Relaxed crystal structures

FeWO4 (P2/c), relaxed in r2SCAN:
{"group": "P2/c", "cell": {"a": 5.44, "b": 5.487, "c": 5.506, "beta": 116.23}, "sites": [["Fe", "2f", 0.5, 0.6327, 0.25], ["W", "2e", 0, 0.1501, 0.25], ["O", "4g", 0.1901, 0.1133, 0.65], ["O", "4g", 0.2805, 0.3656, 0.3276]]}

FeTiO3 (R-3), relaxed in r2SCAN:
{"group": "R-3", "cell": {"a": 5.084, "c": 13.754}, "sites": [["Fe", "6c", 0, 0, 0.3509], ["Ti", "6c", 0, 0, 0.1497], ["O", "18f", 0.3198, 0.0161, 0.2468]]}

Fe2SiS4 (P-42m), relaxed in r2SCAN:
{"group": "P-42m", "cell": {"a": 5.3, "c": 4.989}, "sites": [["Fe", "2e", 0.5, 0, 0], ["Si", "1b", 0.5, 0.5, 0.5], ["S", "4n", 0.2577, 0.2577, 0.2681]]}

Fe2SnS4 (P-42m), relaxed in r2SCAN:
{"group": "P-42m", "cell": {"a": 5.327, "c": 5.475}, "sites": [["Fe", "2e", 0.5, 0, 0], ["Sn", "1b", 0.5, 0.5, 0.5], ["S", "4n", 0.2363, 0.2363, 0.2388]]}

Cu2FeGeS4 (I-42m), relaxed in r2SCAN+U:
{"group": "I-42m", "cell": {"a": 5.355, "c": 10.419}, "sites": [["Fe", "2a", 0, 0, 0], ["Ge", "2b", 0, 0, 0.5], ["Cu", "4d", 0, 0.5, 0.25], ["S", "8i", 0.2597, 0.2597, 0.1273]]}

LiCuFeSnS4 (I-4), relaxed in r2SCAN+U:
{"group": "I-4", "cell": {"a": 5.465, "c": 11.107}, "sites": [["Cu", "2a", 0, 0, 0], ["Sn", "2b", 0, 0, 0.5], ["Li", "2c", 0, 0.5, 0.25], ["Fe", "2d", 0, 0.5, 0.75], ["S", "8g", 0.2449, 0.2368, 0.1236]]}

LiCuFeSnS4 (I-4), relaxed in r2SCAN:
{"group": "I-4", "cell": {"a": 5.458, "c": 11.002}, "sites": [["Cu", "2a", 0, 0, 0], ["Sn", "2b", 0, 0, 0.5], ["Li", "2c", 0, 0.5, 0.25], ["Fe", "2d", 0, 0.5, 0.75], ["S", "8g", 0.2476, 0.2314, 0.1257]]}

LiCuFeSnS4 (Pc), relaxed in r2SCAN:
{"group": "Pn", "cell": {"a": 7.717, "b": 6.713, "c": 6.362, "beta": 89.61}, "sites": [["Sn", "2a", 0, 0.8315, 0], ["Cu", "2a", 0.5009, 0.8357, 0.0018], ["Li", "2a", 0.2527, 0.3365, -0.0006], ["Fe", "2a", 0.7534, 0.3292, -0.0027], ["S", "2a", 0.0107, 0.8386, 0.3835], ["S", "2a", 0.4952, 0.8303, 0.3628], ["S", "2a", 0.2389, 0.3418, 0.3841], ["S", "2a", 0.7627, 0.3244, 0.3639]]}

LiCuFeSnS4 (Pm), relaxed in r2SCAN:
{"group": "Pm", "cell": {"a": 6.594, "b": 3.777, "c": 6.266, "beta": 88.08}, "sites": [["Sn", "1a", 0, 0, 0], ["Li", "1b", 0.4884, 0.5, -0.0051], ["Fe", "1b", 0.8406, 0.5, 0.5686], ["Cu", "1b", 0.259, 0.5, 0.4105], ["S", "1a", 0.3095, 0, 0.2237], ["S", "1b", 0.8112, 0.5, 0.2081], ["S", "1a", 0.7039, 0, 0.732], ["S", "1b", 0.1544, 0.5, 0.7493]]}
